Relaxed structures: amorphous SiO2/HfO2 with an oxide layer of 50% Gd and 50% Sn

Each slab has the added oxide between SiO2 below and HfO2 above. Learned potentials melted, quenched and relaxed it. DFT then relaxed only its middle, for up to 12 steps.

A slab (Gd4Hf24O110Si24Sn4), relaxed in r2SCAN:
166
Lattice="10.5 0 0 0 10.5 0 0 0 30" pbc="T T F"
O 8.274 3.358 5.483
O 6.327 1.685 5.564
O 5.627 4.313 5.798
O 10.084 5.055 5.892
O 4.597 10.316 5.924
O 1.891 0.118 6.023
Si 6.782 3.162 6.054
O 0.167 2.249 6.197
Si 9.652 3.538 6.339
O 1.067 7.062 6.345
O 9.786 10.264 6.324
O 9.02 7.674 6.364
O 7.184 9.766 6.426
Si 5.993 0.391 6.492
O 3.303 5.57 6.639
O 3.271 8.268 6.564
Si 3.222 9.884 6.644
Si 0.534 0.724 6.726
Si 10.114 6.482 6.702
Si 8.67 9.215 6.855
Si 4.653 4.762 7.064
Si 2.508 6.942 7.056
O 6.888 3.154 7.683
O 4.352 3.371 7.9
O 9.363 3.619 7.922
O 5.704 0.952 8.016
O 5.41 5.811 8.03
O 3.261 10.345 8.196
O 9.987 6.098 8.294
O 0.81 0.624 8.356
Si 5.638 2.513 8.489
O 8.748 9.251 8.476
O 2.224 7.022 8.649
Si 9.175 4.836 8.961
O 6.569 7.898 8.974
Si 2.168 0.381 9.246
O 7.698 5.417 9.225
Si 6.348 6.304 9.23
Si 7.816 8.691 9.707
O 2.456 1.95 9.869
O 5.814 2.7 10.036
O 2.963 4.769 10.016
Si 2.449 6.353 10.107
O 9.826 4.226 10.272
O 2.195 9.885 10.52
O 8.631 7.609 10.621
O 7.146 9.874 10.646
O 5.651 6.04 10.678
Si 2.621 3.317 10.778
O 1.019 6.213 10.829
O 3.266 7.473 10.965
Si 0.259 4.906 11.39
Si 3.151 8.998 11.524
Si 5.466 2.831 11.586
O 4.65 9.658 11.579
O 1.334 3.719 11.736
O 3.874 3.012 11.787
Si 6.13 10.246 11.879
Si 8.839 6.946 12.133
O 5.978 1.41 12.219
O 6.299 4.034 12.248
Si 6.014 5.68 12.235
O 9.707 5.557 12.412
O 7.363 6.483 12.615
O 9.488 8.085 12.991
O 2.494 9.055 13.004
O 6.795 9.899 13.292
O 4.953 6.009 13.369
Si 1.754 8.638 14.385
Gd 8.694 9.43 14.362
O 1.728 7.016 14.473
O 8.842 1.294 14.601
Gd 6.508 1.422 14.643
O 1.763 1.946 14.594
O 0.393 9.48 14.742
O 4.433 0.658 14.903
O 5.301 3.243 15.129
Hf 0.002 2.157 15.344
Sn 3.472 2.462 15.421
Gd 5.049 5.595 15.467
O 10.48 4.078 15.615
O 2.948 4.481 15.759
Sn 1.173 5.665 15.842
O 2.52 9.211 15.761
O 6.347 9.741 16.006
O 10.072 7.01 16.284
Hf 4.319 9.748 16.395
O 7.015 5.989 16.48
O 4.352 7.511 16.555
O 8.804 9.596 16.635
Gd 0.426 9.322 17.015
O 0.371 1.265 17.097
O 3.697 1.383 17.214
Si 7.383 10.041 17.232
O 7.223 1.157 17.429
Sn 8.571 6.378 17.5
O 1.885 6.416 17.555
Hf 3.624 7.355 18.402
O 4.473 9.297 18.403
O 9.903 5.227 18.474
O 7.143 9.251 18.62
O 9.438 7.896 18.746
O 1.828 8.6 18.718
O 2.021 3.29 18.771
O 5.58 3.34 18.824
Hf 0.444 1.89 19.016
Hf 3.817 2.181 19.037
O 9.043 2.686 19.038
Sn 0.622 6.831 19.245
Hf 7.119 1.929 19.304
O 4.969 6.24 19.3
O 10.441 0.025 19.547
O 7.562 5.503 19.648
O 2.324 0.976 19.799
O 5.24 0.962 19.817
O 2.48 6.26 19.939
Hf 5.778 4.76 20.246
Hf 5.662 9.537 20.174
Hf 9.099 4.376 20.284
Hf 8.861 9.298 20.273
O 7.645 0.4 20.419
Hf 1.933 9.655 20.413
Hf 1.963 4.438 20.467
O 0.359 3.053 20.824
O 3.804 3.513 20.775
O 0.181 5.582 20.79
O 3.776 8.748 20.785
O 7.286 3.285 20.883
O 7.207 8.329 20.922
O 0.295 8.404 20.888
O 2.035 4.401 22.492
O 5.536 4.405 22.493
O 9.027 4.405 22.494
O 2.034 9.649 22.487
O 5.536 9.653 22.489
O 9.026 9.654 22.488
O 2.038 1.874 22.683
O 5.54 1.877 22.688
O 9.037 1.878 22.686
O 2.037 7.123 22.685
O 5.537 7.126 22.689
O 9.036 7.127 22.686
Hf 0.288 2.989 22.974
Hf 3.788 2.99 22.974
Hf 7.287 2.994 22.977
Hf 0.288 8.238 22.97
Hf 3.789 8.239 22.971
Hf 7.287 8.243 22.974
Hf 2.038 0.402 24.07
Hf 5.538 0.404 24.074
Hf 9.036 0.404 24.073
Hf 2.037 5.653 24.075
Hf 5.538 5.654 24.078
Hf 9.036 5.655 24.078
O 0.286 4.359 24.445
O 3.787 4.359 24.448
O 0.285 9.608 24.44
O 3.787 9.608 24.442
O 0.289 1.55 24.499
O 3.787 1.549 24.5
O 7.288 1.551 24.501
O 7.285 4.361 24.456
O 0.288 6.801 24.5
O 3.787 6.801 24.502
O 7.289 6.802 24.503
O 7.285 9.61 24.45

A slab (Gd4Hf24O110Si24Sn4), relaxed in r2SCAN:
166
Lattice="10.5 0 0 0 10.5 0 0 0 30" pbc="T T F"
O 10.432 10.447 5.384
O 2.629 0.649 5.485
O 0.204 5.222 5.482
O 7.85 9.579 5.507
O 2.8 4.302 5.602
O 0.784 2.546 5.662
O 5.471 4.987 5.714
O 8.093 5.905 5.673
O 9.876 7.841 5.835
O 6.049 7.687 5.866
O 5.212 10.276 5.881
Si 1.084 0.961 5.966
Si 1.238 4.073 6.063
Si 9.383 9.387 6.077
O 4.524 2.376 6.197
Si 6.55 6.152 6.18
Si 9.622 6.257 6.183
Si 4.257 4.004 6.297
Si 6.425 9.243 6.265
Si 4.026 0.804 6.353
O 1.032 0.646 7.553
O 1.184 4.244 7.675
O 9.28 9.691 7.682
O 6.723 6.075 7.774
O 9.85 6.064 7.801
O 3.598 0.367 7.887
O 4.113 4.438 7.854
O 6.734 9.429 7.867
Si 8.024 10.09 8.631
Si 2.177 0.593 8.675
O 7.815 1.216 8.721
Si 0.467 5.274 8.695
O 5.628 2.714 9.001
Si 4.688 4.021 9.301
Si 6.645 6.243 9.364
O 1.489 6.278 9.44
O 2.026 9.72 9.522
O 1.97 1.725 9.797
Si 6.913 2.082 9.756
O 10.245 4.327 9.796
O 8.092 5.756 9.85
O 5.545 5.22 9.927
O 6.342 7.665 10.035
O 8.139 9.456 10.131
O 7.92 3.169 10.466
O 3.638 3.694 10.451
Si 8.838 4.537 10.528
Si 2.799 9.539 10.934
O 4.232 10.3 10.9
Si 1.748 6.787 10.977
O 2.916 7.941 11.05
O 6.48 1.253 11.097
Si 7.267 8.465 11.127
Si 1.341 1.58 11.307
O 10.268 1.592 11.381
O 2.319 5.506 11.842
O 0.511 7.304 11.807
Si 5.427 0.225 11.909
Si 2.993 4.027 11.898
O 1.909 0.088 11.964
O 1.937 2.826 12.134
O 9.034 4.83 12.092
O 7.983 7.372 12.073
O 6.309 9.362 12.106
Gd 8.613 1.937 12.598
Si 8.428 6.088 13.009
O 8.678 10.315 13.042
O 4.993 0.964 13.25
O 3.991 4.055 13.159
O 7.142 5.333 13.671
O 3.232 8.841 13.654
Gd 0.955 6.957 13.942
O 9.408 6.539 14.153
Sn 1.872 10.193 14.248
O 9.457 3.099 14.424
O 1.168 1.472 14.544
O 5.613 7.206 14.475
Sn 7.743 9.88 14.646
O 1.395 4.671 14.684
O 7.479 1.485 14.822
O 0.585 8.894 14.789
Sn 3.424 4.751 14.938
Si 6.384 5.875 15.012
Sn 4.352 8.458 15.281
Gd 5.058 1.53 15.387
O 5.884 9.861 15.369
O 5.308 4.746 15.487
O 2.999 6.673 15.537
Si 8.45 2.578 15.596
Hf 0.796 3.021 15.627
O 3.296 10.371 15.829
O 3.069 2.973 15.936
O 7.405 6.355 16.165
O 8.685 9.788 16.318
O 7.371 3.459 16.366
O 9.584 2.326 16.773
O 4.158 8.405 17.386
O 1.232 4.143 17.588
O 4.399 1.431 17.706
Gd 2.786 6.629 17.83
O 1.664 1.278 17.855
O 6.718 8.379 17.949
O 1.6 8.638 17.869
Hf 3.006 10.139 17.886
O 3.865 4.709 17.988
O 7.17 1.264 18.068
Hf 2.993 2.955 18.097
Hf 7.764 6.576 18.067
Hf 8.05 9.884 18.127
Hf 7.932 3.3 18.301
O 6.603 4.924 18.274
O 9.153 5.096 18.397
O 9.216 7.951 18.507
O 9.685 10.299 19.233
Hf 0.29 4.581 19.338
Hf 5.382 8.31 19.431
Hf 0.366 8.48 19.371
O 4.31 10.063 19.429
Hf 0.42 1.321 19.462
Hf 5.594 1.357 19.468
O 9.608 2.841 19.477
O 4.28 6.668 19.53
Hf 5.191 4.732 19.591
O 1.194 6.509 19.632
O 4.202 2.911 19.775
O 1.656 3.033 19.88
O 6.684 3.045 19.858
O 6.83 10.103 19.941
O 1.619 10.126 19.963
O 6.985 6.799 20.067
O 0.402 4.825 21.496
O 0.354 8.264 21.541
O 5.539 8.438 21.454
O 0.389 1.274 21.584
O 5.574 5.042 21.566
O 2.887 8.334 21.641
O 5.699 1.368 21.698
O 2.965 4.872 21.7
O 2.904 1.216 21.786
Hf 2.064 3.079 21.928
Hf 1.858 6.534 21.946
Hf 6.891 10.028 21.934
O 8.159 4.572 21.99
Hf 1.776 10.03 22.01
Hf 7.1 6.399 22.117
O 8.135 8.424 22.161
O 8.21 0.94 22.586
Hf 7.012 2.877 23.076
Hf 4.374 8.307 23.055
Hf 9.738 4.758 23.174
Hf 4.494 5.007 23.209
Hf 9.796 8.099 23.212
Hf 4.426 1.12 23.308
Hf 9.971 1.42 23.307
O 3.651 3.084 23.378
O 0.735 3.083 23.453
O 0.544 6.51 23.516
O 3.231 6.624 23.544
O 5.723 6.836 23.491
O 5.67 9.843 23.503
O 8.604 6.45 23.634
O 3.12 9.967 23.617
O 0.143 9.995 23.66
O 8.822 3.03 24.016
O 6.183 4.363 23.995
O 5.952 1.811 24.315

A slab (Gd4Hf24O110Si24Sn4), relaxed in r2SCAN:
166
Lattice="10.5 0 0 0 10.5 0 0 0 29" pbc="T T F"
O 8.019 7.15 5.036
O 6.321 9.27 5.141
O 5.318 6.712 5.287
O 4.869 4.063 5.428
O 8.17 0.663 5.491
Si 6.573 7.713 5.614
O 5.598 1.404 5.663
O 0.346 6.641 5.683
O 3.066 2.214 5.841
Si 6.651 0.181 5.928
O 2.818 5.676 5.934
Si 4.449 5.534 6.028
O 0.367 1.914 6.079
Si 9.285 6.987 6.074
Si 4.62 2.615 6.161
O 8.524 3.012 6.26
Si 9.27 1.555 6.356
O 1.88 10.378 6.406
Si 1.857 1.486 6.638
Si 1.638 6.504 6.685
O 9.398 8.479 6.726
O 8.886 5.684 6.957
O 2.342 7.92 7.005
O 6.735 7.722 7.233
Si 8.494 4.187 7.373
O 6.513 10.289 7.526
O 4.791 5.529 7.623
Si 1.972 9.331 7.639
O 9.37 0.597 7.679
O 4.869 2.918 7.762
Si 9.541 9.507 7.982
O 7.057 4.287 8.073
O 2.27 1.735 8.226
O 1.124 5.967 8.151
Si 6.81 8.898 8.343
O 9.59 3.572 8.401
Si 5.484 4.293 8.418
O 0.569 9.319 8.476
O 3.149 9.835 8.631
O 8.331 9.036 8.955
Si 2.935 0.782 9.403
O 5.829 8.795 9.632
Si 1.121 5.604 9.726
Si 9.386 3.947 9.984
O 5.397 4.435 10.011
O 10.051 5.432 10.104
O 4.254 1.407 10.159
O 1.809 4.211 10.282
O 6.844 6.591 10.383
O 1.888 0.488 10.627
O 7.908 4.07 10.613
O 1.848 6.728 10.608
O 10.184 2.819 10.831
Si 6.66 5.049 10.85
Si 5.833 7.77 10.879
O 4.374 7.106 11.108
Si 1.006 3.476 11.522
Si 4.784 1.571 11.72
Si 2.915 6.991 11.781
Si 2.111 0.834 12.195
O 6.148 0.895 12.2
O 1.897 2.428 12.313
O 4.64 3.074 12.328
O 6.275 5.189 12.406
O 6.283 8.361 12.361
O 2.451 8.329 12.513
O 3.698 0.609 12.572
O 0.5 4.53 12.618
O 8.728 6.248 12.576
O 3.039 5.74 12.973
O 1.194 0.114 13.286
Hf 4.921 4.5 13.645
Sn 7.277 7.031 13.656
Sn 9.53 4.948 13.861
Gd 5.803 10.145 13.929
Sn 1.952 9.083 14.241
Si 2.308 5.704 14.535
O 8.475 3.559 14.804
O 5.89 6.081 14.778
O 0.759 5.432 14.94
O 7.247 8.644 14.938
O 5.551 3.087 14.991
O 2.551 7.223 15.039
O 3.807 9.531 14.97
O 3.328 4.553 15.122
O 0.106 8.771 15.139
O 7.598 0.75 15.242
O 8.659 6.326 15.176
Hf 9.048 10.011 15.934
Hf 7.302 2.562 15.973
O 0.099 0.784 16.143
O 2.575 1.894 16.172
Sn 4.12 3.067 16.513
Gd 10.42 6.929 16.507
Gd 7.07 6.842 16.796
Si 1.504 0.918 16.906
Gd 3.556 8.239 16.867
O 5.462 1.66 17.195
O 8.8 8.416 17.176
O 2.007 9.87 17.3
O 5.256 4.403 17.429
O 1.914 6.83 17.433
O 8.191 3.038 17.784
O 8.814 5.816 17.758
O 8.618 0.222 17.893
O 5.12 7.067 17.921
O 5.025 9.674 18.326
O 1.615 4.447 18.434
O 1.384 1.358 18.48
Hf 5.129 1.062 19.11
O 0.252 8.188 19.148
O 3.764 2.742 19.191
Hf 8.863 9.051 19.198
Hf 8.409 1.64 19.282
Hf 8.78 4.638 19.253
Hf 1.745 6.387 19.283
Hf 5.174 4.274 19.405
O 7.209 7.991 19.373
O 2.988 8.148 19.421
Hf 1.648 9.764 19.383
Hf 5.242 8.184 19.537
O 6.475 2.604 19.611
Hf 1.581 3.007 19.598
O 9.989 2.905 19.661
O 6.995 0.207 19.948
O 6.913 5.27 19.89
O 10.188 0.098 19.968
O 3.347 0.28 20.004
O 3.522 5.496 19.985
O 10.404 5.61 19.999
O 1.632 4.103 21.56
O 5.127 4.104 21.562
O 8.636 4.107 21.562
O 1.627 9.354 21.554
O 5.137 9.355 21.555
O 8.631 9.356 21.555
O 1.635 1.382 21.743
O 5.13 1.383 21.748
O 8.633 1.382 21.748
O 1.633 6.628 21.752
O 5.132 6.63 21.75
O 8.63 6.631 21.75
Hf 3.382 0.265 22.034
Hf 6.881 0.265 22.036
Hf 10.383 0.263 22.035
Hf 3.381 5.511 22.045
Hf 6.88 5.515 22.042
Hf 10.381 5.512 22.045
Hf 1.634 2.847 23.141
Hf 5.131 2.848 23.143
Hf 8.635 2.848 23.141
Hf 1.632 8.098 23.139
Hf 5.133 8.099 23.139
Hf 8.631 8.102 23.14
O 3.377 4.138 23.518
O 6.882 4.141 23.513
O 10.386 4.14 23.519
O 3.379 9.389 23.502
O 6.884 9.394 23.511
O 10.381 9.392 23.51
O 3.381 1.695 23.568
O 6.881 1.701 23.564
O 10.385 1.698 23.561
O 3.384 6.948 23.571
O 6.88 6.951 23.568
O 10.38 6.95 23.567

A slab (Gd4Hf24O110Si24Sn4), relaxed in r2SCAN:
166
Lattice="10.5 0 0 0 10.5 0 0 0 30" pbc="T T F"
O 5.676 0.878 5.459
O 5.989 3.707 5.591
O 4.788 8.552 5.675
O 7.83 5.786 5.867
O 5.156 6.067 6.222
Si 5.959 2.256 6.341
O -0.001 6.681 6.314
Si 5.198 10.013 6.278
Si 6.423 5.077 6.367
O 2.629 6.923 6.354
Si 4.192 7.309 6.581
O 2.158 2.069 6.736
O 1.403 4.589 6.731
Si 8.938 6.659 6.722
O 8.448 8.192 6.715
O 8.978 0.225 6.95
O 3.774 10.405 6.947
O 7.445 2.252 6.965
Si 1.363 6.176 7.054
O 10.113 2.678 7.257
O 6.44 9.789 7.299
O 4.737 2.256 7.441
Si 1.163 3.161 7.417
Si 3.377 1.341 7.531
Si 8.029 9.513 7.507
Si 8.837 1.728 7.562
O 6.666 4.734 7.961
O 8.926 6.031 8.232
O 4.245 7.67 8.179
O 1.363 6.406 8.682
O 6.693 7.176 8.802
Si 7.486 5.762 8.916
O 2.813 1.052 9.029
O 1.645 3.34 8.973
O 8.263 9.516 9.118
O 8.643 1.626 9.169
Si 5.213 7.354 9.419
Si 1.308 4.929 9.633
Si 8.534 0.298 10.082
O 4.042 3.246 10.093
O 4.851 5.869 10.063
O 7.693 4.995 10.289
Si 3.533 1.721 10.391
O 10.397 4.728 10.363
O 5.062 8.525 10.52
Si 4.071 4.674 10.836
O 2.456 5.187 10.783
O 9.899 0.067 10.921
O 4.891 1.043 10.972
O 7.364 0.521 11.148
Si 9.016 4.917 11.218
O 2.502 1.626 11.685
O 9.114 6.467 11.716
Si 6.08 0.774 12.065
Si 4.597 8.808 12.073
O 3.196 9.664 12.161
O 8.765 3.781 12.283
O 4.351 4.523 12.422
Si 9.873 10.382 12.535
Si 2.386 0.405 12.768
O 4.299 7.425 12.758
O 9.264 8.898 12.832
O 5.685 9.834 12.775
Si 9.659 7.337 12.928
Gd 2.696 6.072 13.126
O 0.901 10.4 13.059
O 6.281 1.916 13.236
O 0.733 7.135 13.243
O 9.046 1 13.29
Sn 8.417 2.746 13.958
O 2.916 0.932 14.281
O 9.011 6.772 14.319
Gd 4.669 3.308 14.393
O 2.345 4.091 14.376
O 10.156 3.561 14.617
O 7.157 4.126 14.811
O 5.841 6.668 15.126
O 2.74 6.884 15.178
Si 1.026 3.962 15.34
Sn 7.595 5.97 15.425
Gd 0.527 7.167 15.626
O 8.16 1.657 15.742
O 0.11 0.273 15.858
Sn 1.998 0.91 16.073
O 4.623 1.828 16.274
Hf 4.273 6.637 16.297
O 4.59 4.486 16.37
O 0.79 5.204 16.358
Gd 6.094 0.078 16.484
O 1.368 2.762 16.458
Si 9.216 0.714 16.568
O 8.252 9.887 16.778
O 8.471 7.022 16.881
O 4.856 8.555 16.906
O 1.309 8.524 17.051
Hf 4.78 3.069 17.849
O 2.52 1.209 18
O 9.547 1.592 17.983
O 6.578 1.766 18.134
O 3.829 6.5 18.26
Hf 8.23 8.414 18.325
O 6.485 4.293 18.439
Hf 1.219 3.036 18.562
O 3.003 3.896 18.59
O 9.893 4.103 18.609
O 6.385 9.71 18.561
O 9.933 9.652 18.638
Sn 8.119 3.073 18.672
O 6.713 7.231 19.034
Hf 4.821 8.287 18.994
Hf 1.039 8.428 18.953
O 2.971 9.196 19.009
O 9.615 7.273 19.283
O 4.564 1.615 19.637
O 1.444 6.669 19.818
Hf 2.94 0.439 19.965
Hf 6.394 0.599 20.021
O 1.078 1.676 19.991
Hf 3.124 5.533 19.955
Hf 9.836 0.503 20.074
Hf 6.302 5.605 20.095
Hf 10.125 5.554 20.074
O 8.165 1.823 20.248
O 1.246 4.32 20.454
O 4.754 4.353 20.523
O 8.19 4.724 20.476
O 4.647 6.887 20.491
O 8.137 9.748 20.491
O 1.09 9.744 20.568
O 4.795 9.764 20.562
O 2.955 0.38 22.155
O 6.455 0.384 22.156
O 9.947 0.385 22.156
O 2.956 5.63 22.154
O 6.454 5.633 22.154
O 9.947 5.634 22.155
O 2.96 3.104 22.346
O 2.96 8.355 22.348
O 6.46 3.107 22.352
O 9.959 3.108 22.352
O 6.46 8.357 22.352
O 9.958 8.359 22.352
Hf 1.21 4.221 22.639
Hf 4.709 4.222 22.639
Hf 8.208 4.224 22.642
Hf 1.21 9.471 22.639
Hf 4.711 9.471 22.64
Hf 8.208 9.474 22.643
Hf 2.96 1.635 23.739
Hf 6.459 1.636 23.742
Hf 9.958 1.638 23.741
Hf 2.96 6.884 23.737
Hf 6.46 6.884 23.741
Hf 9.958 6.887 23.74
O 1.206 0.342 24.109
O 4.71 0.341 24.111
O 8.205 0.345 24.116
O 1.206 5.591 24.107
O 4.709 5.59 24.11
O 8.204 5.594 24.114
O 1.212 2.783 24.165
O 4.707 2.783 24.166
O 8.21 2.786 24.167
O 1.212 8.032 24.165
O 4.709 8.032 24.166
O 8.211 8.035 24.168

A slab (Gd4Hf24O110Si24Sn4), relaxed in r2SCAN:
166
Lattice="10.5 0 0 0 10.5 0 0 0 29" pbc="T T F"
O 1.223 1.496 5.207
O 0.797 4.043 5.199
O 8.543 4.627 5.175
O 10.306 6.548 5.197
O 5.775 4.204 5.436
O 3.434 2.932 5.491
O 0.224 9.252 5.535
Si 10.056 5 5.68
Si 1.808 2.898 5.815
Si 1.114 0.074 5.988
Si 7.151 4.893 5.999
O 6.842 6.506 6.032
O 2.092 7.518 6.028
O 2.669 10.062 6.041
Si 0.482 7.724 6.08
O 4.549 8.046 6.337
Si 4.738 3.371 6.394
Si 3.081 8.616 6.675
Si 5.918 7.465 6.968
O 5.706 2.26 7.164
O 10.038 4.964 7.311
O 0.391 0.531 7.356
O 7.397 4.171 7.446
O 8.363 1.619 7.541
O 1.788 3.089 7.453
O 6.677 8.809 7.45
O 4.088 4.281 7.59
O 0.072 7.45 7.655
Si 7.131 2.637 7.931
Si 9.507 0.617 8.163
O 2.691 8.867 8.241
Si 2.647 4.184 8.325
O 1.87 5.605 8.315
Si 0.286 5.98 8.336
O 5.611 6.534 8.261
O 8.942 9.605 8.268
Si 7.537 9.067 8.796
O 7.089 2.643 9.542
O 9.963 1.353 9.556
O 7.296 7.729 9.708
O 6.855 10.204 9.742
O 10.224 6.134 9.835
Si 5.777 7.086 9.767
Si 2.951 8.533 9.816
O 2.833 3.864 9.904
O 4.499 8.074 10
O 2.026 7.311 10.488
O 2.443 9.879 10.591
O 0.026 8.836 10.693
Si 0.391 7.261 10.82
O 5.806 5.985 10.92
Si 10.339 1.901 11.015
Si 7.385 2.524 11.113
O 0.914 3.071 11.367
Si 6.823 10.132 11.39
O 8.995 2.748 11.509
Si 2.42 3.806 11.49
Si 1.114 9.759 11.568
O 6.971 1.177 11.822
O 0.35 0.653 11.879
O 6.564 3.66 11.855
O 5.345 9.706 11.943
O 8.001 9.252 11.971
Si 6.496 5.22 12.159
O 3.654 3.087 12.254
O 10.46 6.775 12.302
O 1.968 5.086 12.383
O 7.979 5.738 12.511
O 1.55 9.029 12.901
Gd 9.878 4.579 13.088
O 5.459 5.291 13.428
O 4.08 7.718 13.415
Si 4.946 9.149 13.399
Gd 1.97 7.031 13.508
Gd 8.463 7.8 13.455
O 6.334 8.49 14.033
Sn 4.34 3.588 14.063
O 4.263 10.204 14.395
O 5.705 2.397 14.734
O 2.539 3.409 14.849
O 8.655 3.63 14.782
O 10.045 8.526 14.775
O 10.054 5.947 14.887
Sn 5.444 6.887 14.94
O 8.461 0.533 14.956
O 0.755 1.339 15.256
O 7.366 6.444 15.258
Sn 7.419 2.05 15.637
O 4.443 5.249 15.647
Sn 10.156 10.326 15.69
O 2.069 6.379 15.911
O 1.649 9.122 16.058
Hf 8.501 5.156 16.176
O 4.414 7.996 16.227
Hf 3.474 9.773 16.189
Hf 0.353 7.456 16.324
Hf 1.738 2.555 16.421
Si 3.239 5.583 16.7
O 3.106 1.251 17.047
O 7.379 3.586 16.977
O 9.776 9.048 17.248
O 6.997 0.937 17.335
O 2.825 4.121 17.328
O 9.881 6.066 17.442
O 0.189 3.39 17.618
O 7.223 5.777 17.939
O 0.166 0.787 18.143
O 3.742 6.088 18.165
O 3.766 9.69 18.169
O 1.165 7.717 18.61
O 5.037 2.782 18.933
Hf 6.936 3.979 18.895
Hf 3.554 0.949 19.11
Hf 0.037 9.442 19.082
Hf 7.166 0.794 19.228
Hf 0.028 2.359 19.218
Hf 3.548 4.215 19.235
Hf 0.036 6.186 19.328
O 2.187 2.538 19.384
O 8.318 2.52 19.35
Gd 3.716 7.928 19.372
O 5.851 8.121 19.365
Hf 7.362 7.02 19.48
O 9.218 7.791 19.561
O 8.809 10.333 19.843
O 5.339 0.238 19.89
O 5.447 5.103 19.888
O 8.751 5.148 19.873
O 1.757 5.168 19.875
O 1.877 10.215 19.877
O 0.09 1.25 21.465
O 3.596 1.246 21.46
O 7.101 1.246 21.46
O 0.1 6.502 21.474
O 3.606 6.501 21.465
O 7.1 6.499 21.469
O 0.097 3.976 21.663
O 3.6 3.973 21.651
O 7.099 3.972 21.66
O 0.095 9.221 21.666
O 3.596 9.221 21.659
O 7.1 9.219 21.661
Hf 1.85 5.092 21.949
Hf 5.35 5.09 21.948
Hf 1.846 10.338 21.948
Hf 5.348 10.335 21.942
Hf 8.846 10.339 21.949
Hf 8.847 5.091 21.955
Hf 0.096 2.503 23.049
Hf 3.598 2.503 23.041
Hf 7.097 2.499 23.046
Hf 0.097 7.754 23.059
Hf 3.599 7.752 23.052
Hf 7.098 7.751 23.055
O 1.846 1.211 23.416
O 5.349 1.207 23.411
O 8.844 1.208 23.422
O 1.856 6.46 23.424
O 5.349 6.457 23.425
O 8.847 6.459 23.431
O 5.345 3.649 23.472
O 1.851 3.651 23.471
O 8.845 3.65 23.479
O 1.847 8.903 23.479
O 5.347 8.901 23.475
O 8.845 8.902 23.483
